Relaxed surfaces of MnFe2O4 (Fd-3m)

Miller indices refer to the conventional cell with roughly a = 8.2 Å. A slab's termination, or an adsorbate's site, needn't be the most stable one. Unless it was free, the lattice is the bulk crystal's, which may come from another functional.

A (100) slab with H added as an adsorbate (16 Fe, 1 H, 8 Mn and 32 O atoms, net moment 39 μB), relaxed in r2SCAN+U with the first 15 atoms held:
57
Lattice="8.5326 0 0 0 8.5326 0 0 0 22.8126" pbc="T T F"
Mn 8.129 0.407 6.601
O 2.08 0.197 6.842
O 8.324 6.445 6.848
O 4.076 1.946 6.892
O 6.572 4.449 6.882
O 0.106 2.279 6.977
O 6.252 8.419 6.975
Fe 4.107 0.018 7.067
Fe 2.173 2.19 7.064
O 1.925 4.16 7.08
Fe 8.502 4.402 7.052
Fe 6.339 6.348 7.079
O 4.366 6.6 7.106
Mn 5.317 3.21 7.828
Mn 1.222 7.301 7.996
O 8.394 0.146 8.881
Fe 6.366 0.059 9.041
O 2.012 2.247 9.042
O 0.087 4.22 9.017
O 4.315 8.431 9.044
O 6.465 2.076 9.147
Fe 8.497 2.172 9.106
Fe 2.142 4.261 9.067
Fe 4.261 6.38 9.071
O 6.265 6.523 9.067
O 4.189 4.354 9.199
O 2.269 6.271 9.299
Mn 3.148 1.06 10.179
Mn 7.429 5.323 10.174
O 6.517 0.122 11.039
O 8.436 2.134 11.102
Fe 0.019 8.522 11.123
Fe 6.445 2.112 11.226
Fe 4.246 4.2 11.2
O 2.237 4.309 11.192
O 4.356 2.184 11.314
O 6.272 4.145 11.309
Fe 2.093 6.322 11.287
O 2.043 8.365 11.325
O 4.15 6.232 11.397
O 0.091 6.39 11.369
Mn 5.511 7.573 12.323
Mn 1.07 3.161 12.463
Fe 2.174 0.047 13.257
Fe 4.281 1.992 13.271
O 6.255 2.175 13.254
Fe 6.461 4.163 13.267
Fe 8.395 6.272 13.294
O 4.425 4.067 13.399
O 1.965 6.533 13.39
O 2.329 1.937 13.452
O 8.371 4.37 13.506
O 6.415 6.175 13.488
O 0.117 8.327 13.501
O 4.119 8.496 13.486
Mn 3.81 5.902 13.685
H 8.015 0.464 13.792

A (100) slab with H added as an adsorbate (16 Fe, 1 H, 8 Mn and 32 O atoms, net moment 39 μB), relaxed in r2SCAN+U with the first 15 atoms held:
57
Lattice="8.5326 0 0 0 8.5326 0 0 0 22.8126" pbc="T T F"
Mn 8.129 0.407 6.601
O 2.08 0.197 6.842
O 8.324 6.445 6.848
O 4.076 1.946 6.892
O 6.572 4.449 6.882
O 0.106 2.279 6.977
O 6.252 8.419 6.975
Fe 4.107 0.018 7.067
Fe 2.173 2.19 7.064
O 1.925 4.16 7.08
Fe 8.502 4.402 7.052
Fe 6.339 6.348 7.079
O 4.366 6.6 7.106
Mn 5.317 3.21 7.828
Mn 1.222 7.301 7.996
Fe 6.341 0.065 9.033
O 8.419 0.12 8.997
O 2.006 2.245 9.037
O 0.083 4.212 9.021
O 4.314 8.441 9.041
O 6.483 2.076 9.132
Fe 8.499 2.198 9.084
Fe 2.161 4.262 9.073
Fe 4.258 6.374 9.089
O 6.266 6.533 9.054
O 4.194 4.349 9.202
O 2.268 6.26 9.27
Mn 3.14 1.059 10.194
Mn 7.412 5.323 10.152
O 6.537 0.12 11.014
Fe 0.024 0.014 11.099
O 8.463 2.035 11.11
Fe 6.418 2.123 11.225
Fe 4.229 4.205 11.235
O 2.219 4.332 11.171
O 1.951 8.372 11.213
O 4.367 2.184 11.293
O 6.276 4.136 11.278
O 4.147 6.269 11.335
Fe 2.093 6.37 11.27
O 0.043 6.491 11.287
Mn 5.529 7.575 12.307
Mn 1.109 3.153 12.474
O 6.255 2.191 13.231
Fe 6.435 4.17 13.247
Fe 8.368 6.274 13.239
O 8.428 8.373 13.229
Fe 4.27 1.908 13.267
O 4.416 4.148 13.34
O 1.888 6.527 13.347
Fe 2.093 0.062 13.356
O 8.362 4.377 13.414
O 2.382 1.998 13.472
O 6.418 6.171 13.474
O 4.216 8.476 13.5
H 7.791 0.47 13.608
Mn 3.787 6.003 13.674

A (100) slab with H added as an adsorbate (16 Fe, 1 H, 8 Mn and 32 O atoms, net moment 39 μB), relaxed in r2SCAN+U with the first 15 atoms held:
57
Lattice="8.5326 0 0 0 8.5326 0 0 0 22.8126" pbc="T T F"
Mn 8.129 0.407 6.601
O 2.08 0.197 6.842
O 8.324 6.445 6.848
O 4.076 1.946 6.892
O 6.572 4.449 6.882
O 0.106 2.279 6.977
O 6.252 8.419 6.975
Fe 4.107 0.018 7.067
Fe 2.173 2.19 7.064
O 1.925 4.16 7.08
Fe 8.502 4.402 7.052
Fe 6.339 6.348 7.079
O 4.366 6.6 7.106
Mn 5.317 3.21 7.828
Mn 1.222 7.301 7.996
O 8.407 0.125 9.013
O 2.008 2.243 9.037
O 0.077 4.207 9.028
O 4.319 8.444 9.05
Fe 6.357 0.03 9.058
O 6.471 2.067 9.131
Fe 8.515 2.177 9.08
Fe 2.151 4.278 9.076
Fe 4.244 6.382 9.084
O 6.266 6.531 9.058
O 4.211 4.343 9.19
O 2.297 6.246 9.207
Mn 3.155 1.074 10.189
Mn 7.431 5.344 10.17
O 6.475 0.139 11.075
Fe 6.407 2.139 11.136
O 8.418 2.069 11.105
Fe 8.503 0.024 11.225
Fe 4.255 4.228 11.174
O 2.264 4.282 11.18
O 4.381 2.204 11.331
O 6.297 4.137 11.313
Fe 2.068 6.366 11.274
O 8.501 6.554 11.323
O 1.968 8.465 11.312
O 4.215 6.203 11.416
Mn 1.044 3.203 12.426
Mn 5.435 7.578 12.397
O 0.038 8.457 13.229
Fe 2.042 0.092 13.268
Fe 4.17 2.007 13.276
O 6.328 2.186 13.293
Fe 6.506 4.331 13.254
Fe 8.426 6.447 13.282
O 4.07 0.088 13.447
O 4.504 4.025 13.446
O 8.389 4.462 13.421
O 2.27 2.013 13.473
O 6.455 6.25 13.523
H 6.996 1.558 13.614
Mn 3.574 5.714 13.624
O 1.905 6.646 13.606

A (100) slab with H added as an adsorbate (16 Fe, 1 H, 8 Mn and 32 O atoms, net moment 39 μB), relaxed in r2SCAN+U with the first 15 atoms held:
57
Lattice="8.5326 0 0 0 8.5326 0 0 0 22.8126" pbc="T T F"
Mn 8.129 0.407 6.601
O 2.08 0.197 6.842
O 8.324 6.445 6.848
O 4.076 1.946 6.892
O 6.572 4.449 6.882
O 0.106 2.279 6.977
O 6.252 8.419 6.975
Fe 4.107 0.018 7.067
Fe 2.173 2.19 7.064
O 1.925 4.16 7.08
Fe 8.502 4.402 7.052
Fe 6.339 6.348 7.079
O 4.366 6.6 7.106
Mn 5.317 3.21 7.828
Mn 1.222 7.301 7.996
Fe 6.376 0.056 9.041
O 8.416 0.13 8.974
O 2.003 2.255 9.036
O 0.077 4.208 9.021
O 4.334 8.441 9.037
Fe 8.497 2.172 9.084
Fe 2.142 4.279 9.056
Fe 4.257 6.383 9.099
O 6.273 6.532 9.058
O 6.474 2.077 9.151
O 4.184 4.346 9.186
O 2.265 6.272 9.289
Mn 3.16 1.068 10.143
Mn 7.446 5.356 10.166
O 6.54 0.13 11.047
O 8.449 2.05 11.103
Fe 6.426 2.131 11.233
Fe 4.213 4.225 11.191
O 2.202 4.32 11.164
O 4.363 2.198 11.272
O 6.297 4.169 11.306
Fe 2.07 6.34 11.312
O 4.168 6.261 11.282
O 0.079 6.498 11.296
O 2.016 8.406 11.258
Fe 0.002 8.523 11.265
Mn 5.501 7.579 12.292
Mn 1.111 3.106 12.379
Fe 2.107 0.047 13.233
Fe 4.242 1.974 13.235
O 6.198 2.264 13.247
Fe 6.304 4.204 13.245
O 0.157 8.46 13.225
O 4.308 4.091 13.305
O 2.061 6.543 13.361
Fe 8.302 6.505 13.406
O 4.112 8.525 13.428
O 2.32 1.964 13.464
O 8.351 4.335 13.627
O 6.189 6.128 13.594
Mn 3.911 5.998 13.763
H 0.037 4.038 14.517

A (100) slab with H added as an adsorbate (16 Fe, 1 H, 8 Mn and 32 O atoms, net moment 39 μB), relaxed in r2SCAN+U with the first 15 atoms held:
57
Lattice="8.5326 0 0 0 8.5326 0 0 0 22.8126" pbc="T T F"
Mn 8.129 0.407 6.601
O 2.08 0.197 6.842
O 8.324 6.445 6.848
O 4.076 1.946 6.892
O 6.572 4.449 6.882
O 0.106 2.279 6.977
O 6.252 8.419 6.975
Fe 4.107 0.018 7.067
Fe 2.173 2.19 7.064
O 1.925 4.16 7.08
Fe 8.502 4.402 7.052
Fe 6.339 6.348 7.079
O 4.366 6.6 7.106
Mn 5.317 3.21 7.828
Mn 1.222 7.301 7.996
Fe 6.36 0.066 9.04
O 8.427 0.122 9.015
O 2.005 2.243 9.034
O 0.088 4.207 9.02
O 4.326 8.445 9.04
O 6.48 2.073 9.138
Fe 8.491 2.183 9.085
Fe 2.172 4.256 9.054
Fe 4.269 6.368 9.102
O 6.275 6.543 9.052
O 4.19 4.347 9.204
O 2.265 6.263 9.267
Mn 7.418 5.332 10.138
Mn 3.183 1.097 10.168
O 6.534 0.134 11.047
O 8.456 2.043 11.104
Fe 8.527 0.027 11.207
O 2.208 4.314 11.163
Fe 2.109 6.316 11.243
O 0.07 6.504 11.249
Fe 6.383 2.141 11.257
O 4.354 2.211 11.311
Fe 4.231 4.193 11.274
O 6.28 4.163 11.276
O 4.146 6.289 11.271
O 2.028 8.42 11.283
Mn 5.448 7.627 12.288
Mn 0.974 3.245 12.379
O 6.302 2.283 13.241
Fe 6.431 4.241 13.246
Fe 8.365 6.376 13.221
O 0.13 8.341 13.219
Fe 2.07 8.44 13.225
O 1.946 6.437 13.308
Fe 4.378 1.915 13.42
O 4.411 4.228 13.352
O 6.403 6.258 13.435
O 8.356 4.452 13.458
O 2.229 1.949 13.631
O 3.98 8.284 13.593
Mn 3.868 6.06 13.784
H 1.92 2.161 14.519

A (100) slab with H added as an adsorbate (16 Fe, 1 H, 8 Mn and 32 O atoms, net moment 39 μB), relaxed in r2SCAN+U with the first 15 atoms held:
57
Lattice="8.5326 0 0 0 8.5326 0 0 0 22.8126" pbc="T T F"
Mn 8.129 0.407 6.601
O 2.08 0.197 6.842
O 8.324 6.445 6.848
O 4.076 1.946 6.892
O 6.572 4.449 6.882
O 0.106 2.279 6.977
O 6.252 8.419 6.975
Fe 4.107 0.018 7.067
Fe 2.173 2.19 7.064
O 1.925 4.16 7.08
Fe 8.502 4.402 7.052
Fe 6.339 6.348 7.079
O 4.366 6.6 7.106
Mn 5.317 3.21 7.828
Mn 1.222 7.301 7.996
O 8.419 0.116 9.028
O 1.998 2.246 9.036
O 0.079 4.218 9.029
O 4.312 8.448 9.048
Fe 6.332 0.053 9.056
O 6.477 2.064 9.142
Fe 8.492 2.204 9.079
Fe 2.159 4.277 9.07
Fe 4.25 6.381 9.103
O 6.273 6.54 9.052
O 4.207 4.341 9.182
O 2.295 6.245 9.202
Mn 3.148 1.079 10.183
Mn 7.428 5.354 10.17
Fe 8.515 0.014 11.1
O 6.5 0.113 11.073
O 8.45 2.041 11.102
Fe 6.421 2.121 11.236
Fe 4.267 4.228 11.173
O 2.262 4.298 11.185
O 4.371 2.203 11.302
O 6.306 4.14 11.293
O 4.23 6.222 11.342
Fe 2.066 6.36 11.26
O 8.499 6.563 11.342
O 1.967 8.451 11.322
Mn 1.084 3.159 12.423
Mn 5.473 7.518 12.385
Fe 2.163 0.118 13.258
Fe 4.291 2.024 13.264
O 6.281 2.217 13.251
Fe 6.489 4.217 13.255
Fe 8.405 6.337 13.278
O 0.002 8.514 13.25
O 4.109 0.05 13.415
O 4.444 4.093 13.388
O 8.414 4.413 13.4
O 2.332 1.998 13.487
O 6.486 6.199 13.528
H 7.902 0.638 13.59
Mn 3.493 5.734 13.623
O 1.838 6.707 13.627

A (100) slab with H added as an adsorbate (16 Fe, 1 H, 8 Mn and 32 O atoms, net moment 39 μB), relaxed in r2SCAN+U with the first 15 atoms held:
57
Lattice="8.5326 0 0 0 8.5326 0 0 0 22.8126" pbc="T T F"
Mn 8.129 0.407 6.601
O 2.08 0.197 6.842
O 8.324 6.445 6.848
O 4.076 1.946 6.892
O 6.572 4.449 6.882
O 0.106 2.279 6.977
O 6.252 8.419 6.975
Fe 4.107 0.018 7.067
Fe 2.173 2.19 7.064
O 1.925 4.16 7.08
Fe 8.502 4.402 7.052
Fe 6.339 6.348 7.079
O 4.366 6.6 7.106
Mn 5.317 3.21 7.828
Mn 1.222 7.301 7.996
Fe 6.335 0.08 9.05
O 8.44 0.106 9.007
O 2.007 2.253 9.03
O 0.079 4.224 9.029
O 6.501 2.047 9.051
Fe 8.472 2.21 9.097
Fe 2.151 4.26 9.068
Fe 4.264 6.373 9.08
O 6.26 6.525 9.054
O 4.309 8.438 9.05
O 4.182 4.352 9.208
O 2.266 6.273 9.285
Mn 3.156 1.092 10.178
Mn 7.399 5.321 10.179
Fe 0.008 0.014 11.049
O 6.572 0.054 11.034
O 0.001 1.995 11.105
Fe 4.231 4.212 11.24
O 2.197 4.339 11.184
Fe 6.416 2.121 11.263
O 6.232 4.197 11.33
Fe 2.088 6.334 11.266
O 0.062 6.501 11.302
O 2.003 8.392 11.287
O 4.284 2.213 11.37
O 4.118 6.276 11.369
Mn 5.501 7.576 12.311
Mn 1.081 3.148 12.459
Fe 2.15 0.07 13.235
Fe 8.356 6.291 13.25
Fe 4.265 2.024 13.314
Fe 6.426 4.159 13.275
O 0.023 8.416 13.281
O 4.356 4.154 13.366
O 8.366 4.396 13.408
O 1.887 6.58 13.387
O 2.306 1.933 13.514
O 6.172 2.232 13.466
O 6.417 6.205 13.506
O 4.072 8.438 13.475
H 7.928 0.538 13.627
Mn 3.772 5.997 13.702

A (100) slab with H added as an adsorbate (16 Fe, 1 H, 8 Mn and 32 O atoms, net moment 39 μB), relaxed in r2SCAN+U with the first 15 atoms held:
57
Lattice="8.5326 0 0 0 8.5326 0 0 0 22.8126" pbc="T T F"
Mn 8.129 0.407 6.601
O 2.08 0.197 6.842
O 8.324 6.445 6.848
O 4.076 1.946 6.892
O 6.572 4.449 6.882
O 0.106 2.279 6.977
O 6.252 8.419 6.975
Fe 4.107 0.018 7.067
Fe 2.173 2.19 7.064
O 1.925 4.16 7.08
Fe 8.502 4.402 7.052
Fe 6.339 6.348 7.079
O 4.366 6.6 7.106
Mn 5.317 3.21 7.828
Mn 1.222 7.301 7.996
O 8.419 0.119 9.02
O 2.012 2.247 9.045
O 0.077 4.206 9.024
O 4.332 8.441 9.039
Fe 6.356 0.026 9.057
O 6.477 2.061 9.144
Fe 8.515 2.18 9.081
Fe 2.172 4.269 9.067
O 4.171 4.368 9.092
Fe 4.27 6.349 9.094
O 6.278 6.519 9.065
O 2.273 6.281 9.27
Mn 3.189 1.089 10.176
Mn 7.424 5.32 10.185
O 6.515 0.098 11.079
O 8.446 2.048 11.107
Fe 8.519 0.023 11.205
Fe 6.416 2.118 11.161
Fe 4.26 4.19 11.189
O 2.2 4.376 11.197
Fe 2.114 6.377 11.235
O 0.073 6.512 11.285
O 2 8.437 11.272
O 4.424 2.105 11.373
O 6.325 4.112 11.354
O 4.111 6.335 11.378
Mn 1.026 3.221 12.427
Mn 5.388 7.613 12.404
Fe 2.081 0.098 13.239
O 0.082 8.418 13.226
Fe 4.195 2.021 13.304
O 6.39 2.13 13.286
Fe 6.515 4.301 13.288
Fe 8.416 6.432 13.254
O 2.269 2.016 13.414
O 6.456 6.253 13.436
O 1.963 6.573 13.368
O 4.057 0.095 13.531
O 8.401 4.477 13.488
H 7.047 1.493 13.615
Mn 3.613 5.609 13.579
O 4.587 3.963 13.669

A (100) slab with H added as an adsorbate (16 Fe, 1 H, 8 Mn and 32 O atoms, net moment 39 μB), relaxed in r2SCAN+U with the first 15 atoms held:
57
Lattice="8.5326 0 0 0 8.5326 0 0 0 22.8126" pbc="T T F"
Mn 8.129 0.407 6.601
O 2.08 0.197 6.842
O 8.324 6.445 6.848
O 4.076 1.946 6.892
O 6.572 4.449 6.882
O 0.106 2.279 6.977
O 6.252 8.419 6.975
Fe 4.107 0.018 7.067
Fe 2.173 2.19 7.064
O 1.925 4.16 7.08
Fe 8.502 4.402 7.052
Fe 6.339 6.348 7.079
O 4.366 6.6 7.106
Mn 5.317 3.21 7.828
Mn 1.222 7.301 7.996
O 8.394 0.147 8.887
Fe 6.382 0.036 9.046
O 2.016 2.245 9.045
O 0.086 4.213 9.02
O 4.317 8.431 9.043
O 6.469 2.079 9.121
Fe 8.519 2.159 9.095
Fe 2.142 4.266 9.067
Fe 4.258 6.382 9.075
O 6.268 6.519 9.068
O 4.192 4.347 9.201
O 2.271 6.267 9.294
Mn 3.145 1.051 10.188
Mn 7.44 5.332 10.179
O 6.466 0.162 11.04
Fe 6.418 2.141 11.117
O 8.401 2.131 11.108
Fe 8.523 0.008 11.233
Fe 4.232 4.207 11.2
O 2.234 4.307 11.186
O 4.365 2.193 11.325
O 6.268 4.145 11.313
Fe 2.099 6.336 11.298
O 2.054 8.356 11.32
O 4.163 6.228 11.379
O 0.09 6.409 11.366
Mn 5.436 7.638 12.322
Mn 1.011 3.219 12.46
Fe 2.029 0.035 13.271
Fe 4.144 1.979 13.268
O 6.294 2.155 13.302
Fe 6.468 4.287 13.258
Fe 8.409 6.404 13.312
O 2.248 1.971 13.415
O 4.461 4.008 13.417
O 2.031 6.489 13.375
O 4.066 0.037 13.502
O 8.336 4.448 13.522
O 6.311 6.215 13.486
O 0.104 8.305 13.454
H 6.947 1.53 13.658
Mn 3.866 5.874 13.704

A (100) slab with H added as an adsorbate (16 Fe, 1 H, 8 Mn and 32 O atoms, net moment 39 μB), relaxed in r2SCAN+U with the first 15 atoms held:
57
Lattice="8.5326 0 0 0 8.5326 0 0 0 22.8126" pbc="T T F"
Mn 8.129 0.407 6.601
O 2.08 0.197 6.842
O 8.324 6.445 6.848
O 4.076 1.946 6.892
O 6.572 4.449 6.882
O 0.106 2.279 6.977
O 6.252 8.419 6.975
Fe 4.107 0.018 7.067
Fe 2.173 2.19 7.064
O 1.925 4.16 7.08
Fe 8.502 4.402 7.052
Fe 6.339 6.348 7.079
O 4.366 6.6 7.106
Mn 5.317 3.21 7.828
Mn 1.222 7.301 7.996
Fe 6.344 0.057 9.037
O 8.431 0.123 9.004
O 1.995 2.254 9.032
O 0.073 4.22 9.025
O 4.325 8.444 9.038
O 6.483 2.066 9.136
Fe 8.493 2.207 9.089
Fe 2.146 4.278 9.069
Fe 4.259 6.37 9.1
O 6.279 6.535 9.056
O 4.178 4.34 9.18
O 2.265 6.274 9.284
Mn 3.154 1.081 10.147
Mn 7.443 5.358 10.196
O 6.551 0.112 11.039
O 8.464 2.026 11.111
Fe 0.02 8.517 11.077
Fe 6.432 2.131 11.233
Fe 4.23 4.215 11.204
O 2.204 4.322 11.173
O 4.168 6.261 11.25
O 4.372 2.188 11.26
O 6.276 4.151 11.28
Fe 2.089 6.33 11.311
O 0.098 6.546 11.269
O 2.011 8.41 11.265
Mn 5.494 7.549 12.276
Mn 1.048 3.194 12.488
Fe 2.215 0.051 13.212
Fe 4.26 2.019 13.227
O 6.248 2.199 13.227
O 4.323 4.032 13.298
Fe 6.423 4.201 13.257
O 0.062 8.411 13.275
O 4.152 0.037 13.397
O 2.295 1.931 13.437
Fe 8.392 6.327 13.399
O 2.105 6.592 13.359
O 8.301 4.385 13.468
H 8.01 0.562 13.637
O 6.062 6.113 13.604
Mn 3.935 5.923 13.8

A (100) slab with H added as an adsorbate (16 Fe, 1 H, 8 Mn and 32 O atoms, net moment 39 μB), relaxed in r2SCAN+U with the first 15 atoms held:
57
Lattice="8.5326 0 0 0 8.5326 0 0 0 22.8126" pbc="T T F"
Mn 8.129 0.407 6.601
O 2.08 0.197 6.842
O 8.324 6.445 6.848
O 4.076 1.946 6.892
O 6.572 4.449 6.882
O 0.106 2.279 6.977
O 6.252 8.419 6.975
Fe 4.107 0.018 7.067
Fe 2.173 2.19 7.064
O 1.925 4.16 7.08
Fe 8.502 4.402 7.052
Fe 6.339 6.348 7.079
O 4.366 6.6 7.106
Mn 5.317 3.21 7.828
Mn 1.222 7.301 7.996
Fe 6.361 0.043 9.035
O 8.42 0.126 9.005
O 2.013 2.239 9.04
O 0.086 4.201 9.019
O 4.326 8.449 9.042
O 6.484 2.074 9.12
Fe 8.519 2.178 9.09
Fe 2.167 4.258 9.068
Fe 4.259 6.368 9.101
O 6.275 6.535 9.054
O 4.192 4.342 9.201
O 2.26 6.256 9.265
Mn 7.427 5.327 10.144
Mn 3.186 1.097 10.198
O 6.516 0.149 11.043
O 8.429 2.06 11.117
Fe 6.38 2.154 11.134
Fe 8.528 0.033 11.206
O 2.214 4.315 11.177
O 4.149 6.283 11.245
O 0.061 6.512 11.24
O 4.404 2.222 11.305
Fe 4.223 4.209 11.264
O 6.283 4.153 11.29
Fe 2.101 6.336 11.257
O 2.009 8.403 11.262
Mn 5.407 7.629 12.273
Mn 1.059 3.185 12.491
Fe 2.065 0.033 13.242
Fe 6.44 4.361 13.233
Fe 8.408 6.399 13.213
O 0.067 8.384 13.202
O 6.274 2.206 13.316
O 1.896 6.451 13.301
Fe 4.182 2.021 13.423
O 4.456 4.246 13.363
O 8.328 4.438 13.433
O 6.433 6.3 13.407
O 2.241 1.903 13.482
O 3.967 8.189 13.602
H 6.955 1.621 13.683
Mn 3.796 6.071 13.814

A (100) slab (16 Fe, 8 Mn and 32 O atoms, net moment 40 μB), relaxed in r2SCAN+U with the first 15 atoms held:
56
Lattice="8.5326 0 0 0 8.5326 0 0 0 22.8126" pbc="T T F"
Mn 8.129 0.407 6.601
O 2.08 0.197 6.842
O 8.324 6.445 6.848
O 4.076 1.946 6.892
O 6.572 4.449 6.882
O 0.106 2.279 6.977
O 6.252 8.419 6.975
Fe 4.107 0.018 7.067
Fe 2.173 2.19 7.064
O 1.925 4.16 7.08
Fe 8.502 4.402 7.052
Fe 6.339 6.348 7.079
O 4.366 6.6 7.106
Mn 5.317 3.21 7.828
Mn 1.222 7.301 7.996
Fe 6.365 0.06 9.039
O 8.422 0.124 8.998
O 2.003 2.248 9.033
O 0.081 4.208 9.019
O 4.326 8.44 9.039
O 6.478 2.072 9.14
Fe 8.495 2.18 9.094
Fe 2.151 4.265 9.067
Fe 4.263 6.377 9.091
O 6.271 6.533 9.054
O 4.187 4.349 9.193
O 2.269 6.268 9.277
Mn 3.151 1.071 10.155
Mn 7.418 5.325 10.152
O 6.533 0.126 11.034
O 8.453 2.047 11.117
Fe 8.528 0.016 11.218
Fe 6.417 2.129 11.241
Fe 4.23 4.216 11.216
O 2.212 4.322 11.169
O 4.348 2.188 11.288
O 6.271 4.146 11.275
Fe 2.1 6.335 11.272
O 4.157 6.271 11.312
O 0.06 6.487 11.27
O 2.003 8.395 11.254
Mn 5.487 7.626 12.322
Mn 1.051 3.187 12.484
Fe 2.07 0.05 13.228
O 6.192 2.236 13.227
Fe 6.44 4.204 13.244
Fe 8.369 6.376 13.243
O 0.1 8.328 13.201
Fe 4.237 1.989 13.255
O 4.376 4.118 13.331
O 1.989 6.509 13.332
O 2.307 1.948 13.427
O 8.346 4.451 13.421
O 6.352 6.2 13.468
O 4.058 8.49 13.459
Mn 3.856 5.98 13.711
